Relaxed surfaces of NiPt3Si4 (Pm)

Miller indices refer to the conventional cell with roughly a = 5.5 Å, b = 3.5 Å, c = 5.9 Å, beta = 90.2°. A slab's termination, or an adsorbate's site, needn't be the most stable one. Unless it was free, the lattice is the bulk crystal's, which may come from another functional.

A (111) slab (4 Ni, 12 Pt and 16 Si atoms), relaxed in r2SCAN with the first 14 atoms held:
32
Lattice="6.5104 0 0 1.9535 6.6089 0 0 0 24.5391" pbc="T T F"
Si 4.131 4.548 10.558
Pt 2.291 3.027 10.825
Si 3.815 1.164 10.999
Si 6.318 2.24 10.992
Pt 1.301 0.295 11.103
Si 7.956 5.261 11.331
Pt 5.554 5.577 12.11
Ni 4.586 2.896 12.429
Si 2.196 3.213 13.218
Pt 6.866 1.693 13.485
Si 4.382 0.906 13.652
Si 3.833 6.438 13.659
Pt 7.829 5.57 13.762
Si 6.02 3.926 13.99
Ni 1.635 5.202 7.789
Si 5.947 5.741 7.909
Si 1.602 3.056 8.084
Si 5.759 2.452 8.301
Pt 4.103 4.166 8.288
Pt 3.204 1.382 8.449
Si 3.353 6.465 8.63
Pt 5.534 0.35 9.522
Ni 6.515 4.231 9.815
Pt 3.664 4.261 14.702
Ni 2.649 1.559 14.993
Si 6.765 2.031 15.949
Pt 4.9 0.529 16.113
Pt 6.02 4.388 16.298
Si 4.409 6.227 16.285
Si 2.012 5.497 16.535
Si 4.268 2.74 16.725
Pt 2.003 3.229 16.955

A (111) slab (8 Ni, 24 Pt and 32 Si atoms), relaxed in r2SCAN with the first 28 atoms held:
64
Lattice="6.8916 0 0 3.2008 12.4868 0 0 0 24.8586" pbc="T T F"
Si 3.687 3.571 10.558
Si 8.733 9.814 10.558
Pt 1.707 4.905 10.825
Pt 6.753 11.148 10.825
Si 2.094 0.82 10.992
Si 7.244 2.915 10.999
Si 7.14 7.063 10.992
Si 5.398 9.158 10.999
Pt 5.698 5.079 11.103
Pt 3.853 11.323 11.103
Si 5.455 0.105 11.331
Si 3.61 6.348 11.331
Pt 5.077 2.498 12.11
Pt 3.231 8.742 12.11
Ni 2.232 2.667 12.429
Ni 7.278 8.91 12.429
Si 1.858 5.049 13.218
Si 6.904 11.292 13.218
Pt 1.724 0.139 13.485
Pt 6.77 6.383 13.485
Si 7.157 2.297 13.652
Si 5.415 4.392 13.659
Si 5.312 8.541 13.652
Si 3.57 10.636 13.659
Pt 5.715 0.314 13.762
Pt 3.87 6.557 13.762
Si 3.626 1.583 13.99
Si 8.673 7.826 13.99
Ni 8.683 12.39 7.742
Si 5.324 2.159 7.899
Si 3.547 8.535 8.062
Si 6.622 11.853 8.098
Si 2.142 1.428 8.311
Pt 3.29 3.542 8.288
Si 1.69 5.478 8.261
Si 7.257 7.595 8.297
Pt 8.37 9.704 8.272
Pt 7.243 3.549 8.476
Pt 5.483 9.846 8.521
Si 5.279 4.875 8.623
Si 3.471 11.136 8.631
Pt 5.094 7.2 9.388
Pt 6.945 1.026 9.519
Ni 4.061 1.196 9.816
Ni 2.231 7.435 9.821
Pt 3.274 3.932 14.7
Pt 8.36 10.241 14.787
Ni 5.493 10.342 14.945
Ni 7.296 4.162 14.988
Si 2.001 0.438 15.891
Si 7.057 6.551 15.949
Pt 6.896 1.784 16.148
Pt 5.074 7.884 16.074
Pt 4.048 1.723 16.306
Si 5.361 3.794 16.287
Pt 2.187 7.957 16.309
Si 3.62 9.896 16.34
Si 8.81 12.216 16.503
Si 3.99 5.835 16.555
Si 1.978 2.975 16.743
Si 6.987 9.151 16.72
Pt 1.809 5.264 16.995
Pt 6.68 11.457 16.999
Ni 3.927 11.817 17.289

A (011) slab (4 Ni, 12 Pt and 16 Si atoms), relaxed in r2SCAN with the first 12 atoms held:
32
Lattice="5.4575 0 0 0.0213 6.8915 0 0 0 25.4288" pbc="T T F"
Pt 5.449 0.014 10.985
Pt 2.733 3.544 11.036
Ni 0.013 4.061 11.346
Pt 2.707 0.644 11.363
Si 0.925 2.091 12.233
Si 1.724 5.45 12.181
Si 3.774 3.692 13.195
Si 4.551 0.355 13.261
Pt 5.471 5.077 14.028
Pt 2.733 1.715 14.078
Ni 0.013 2.232 14.389
Pt 2.728 5.707 14.406
Si 3.689 0.281 7.21
Si 4.567 3.782 7.269
Pt 5.442 1.621 8.119
Pt 2.755 5.166 8.119
Pt 2.758 2.322 8.302
Ni 5.413 5.734 8.406
Si 1.72 0.252 9.061
Si 0.95 3.769 9.077
Si 4.495 2.148 10.225
Si 3.809 5.494 10.179
Si 0.98 0.287 15.235
Si 1.676 3.639 15.192
Si 3.749 2.007 16.327
Si 4.532 5.549 16.402
Pt 2.669 0.039 17.14
Pt 0.05 3.39 17.065
Ni 0.018 0.624 17.209
Pt 2.731 4.093 17.275
Si 1.745 2.029 18.161
Si 0.933 5.546 18.188

A (001) slab (6 Ni, 18 Pt and 24 Si atoms), relaxed in r2SCAN with the first 22 atoms held:
48
Lattice="5.4575 0 0 0 7.0998 0 0 0 30.9817" pbc="T T F"
Si 4.551 0 12.058
Si 4.551 3.55 12.058
Si 0.925 1.775 13.017
Si 0.925 5.325 13.017
Pt 2.733 0 13.645
Pt 2.733 3.55 13.645
Ni 0.013 0 14.248
Ni 0.013 3.55 14.248
Si 3.774 1.775 14.884
Si 3.774 5.325 14.884
Si 1.724 0 15.869
Si 1.724 3.55 15.869
Pt 0.013 1.775 16.5
Pt 0.013 5.325 16.5
Pt 2.728 1.775 17.235
Pt 2.728 5.325 17.235
Si 4.573 0 17.965
Si 4.573 3.55 17.965
Si 0.946 1.775 18.924
Si 0.946 5.325 18.924
Pt 2.754 0 19.552
Pt 2.754 3.55 19.552
Si 1.063 5.326 6.999
Si 1.553 1.776 7.22
Pt 2.768 3.809 7.864
Pt 2.769 6.842 7.867
Ni 0.136 0.331 8.387
Ni 0.135 3.217 8.388
Si 4.568 5.324 8.355
Si 3.801 1.775 8.862
Si 1.759 3.595 9.992
Si 1.759 7.056 9.994
Pt 5.42 5.324 10.629
Pt 0.03 1.773 10.669
Pt 2.737 1.778 11.298
Pt 2.69 5.326 11.38
Ni 0.002 3.549 20.04
Ni 0.016 0.001 20.099
Si 3.949 1.788 20.751
Si 3.954 5.312 20.752
Si 1.858 0.003 21.867
Si 1.204 3.555 21.959
Pt 0.043 1.46 22.595
Pt 0.043 5.649 22.601
Pt 2.83 2.076 22.89
Pt 2.831 5.031 22.89
Si 3.842 0.005 23.765
Si 4.614 3.553 23.777

A (210) slab (5 Ni, 15 Pt and 20 Si atoms), relaxed in r2SCAN with the first 16 atoms held:
40
Lattice="5.907 0 0 -0.0197 8.9549 0 0 0 24.6697" pbc="T T F"
Pt 1.808 3.088 10.691
Pt 1.063 7.555 10.704
Si 0.438 5.103 10.981
Si 2.544 0.558 11.069
Si 3.49 6.992 11.437
Si 5.368 2.445 11.527
Ni 4.737 0.003 11.792
Pt 4.125 4.484 11.787
Pt 1.083 1.415 12.867
Pt 1.808 5.902 12.854
Si 0.438 7.918 13.144
Si 2.544 3.372 13.233
Si 3.51 0.851 13.6
Si 5.368 5.26 13.69
Ni 4.737 2.817 13.955
Pt 4.125 7.299 13.95
Si 3.717 1.257 7.239
Si 4.931 5.56 7.389
Pt 4.065 7.796 7.608
Ni 4.727 3.316 7.719
Pt 1.917 0.329 8.571
Pt 0.916 4.755 8.609
Si 0.559 2.278 8.674
Si 2.342 6.701 8.718
Si 3.322 4.28 9.137
Si 5.535 8.678 9.127
Pt 4.191 1.634 9.72
Ni 4.669 6.155 9.741
Pt 1.159 4.216 14.939
Pt 1.748 8.721 14.941
Si 0.359 1.721 15.421
Si 2.668 6.09 15.535
Si 3.631 3.639 15.971
Ni 4.878 5.566 15.975
Si 5.285 8.083 15.974
Pt 4.028 1.145 16.053
Pt 1.1 6.914 17.022
Pt 1.807 2.507 17.064
Si 2.233 0.125 17.427
Si 0.591 4.599 17.394
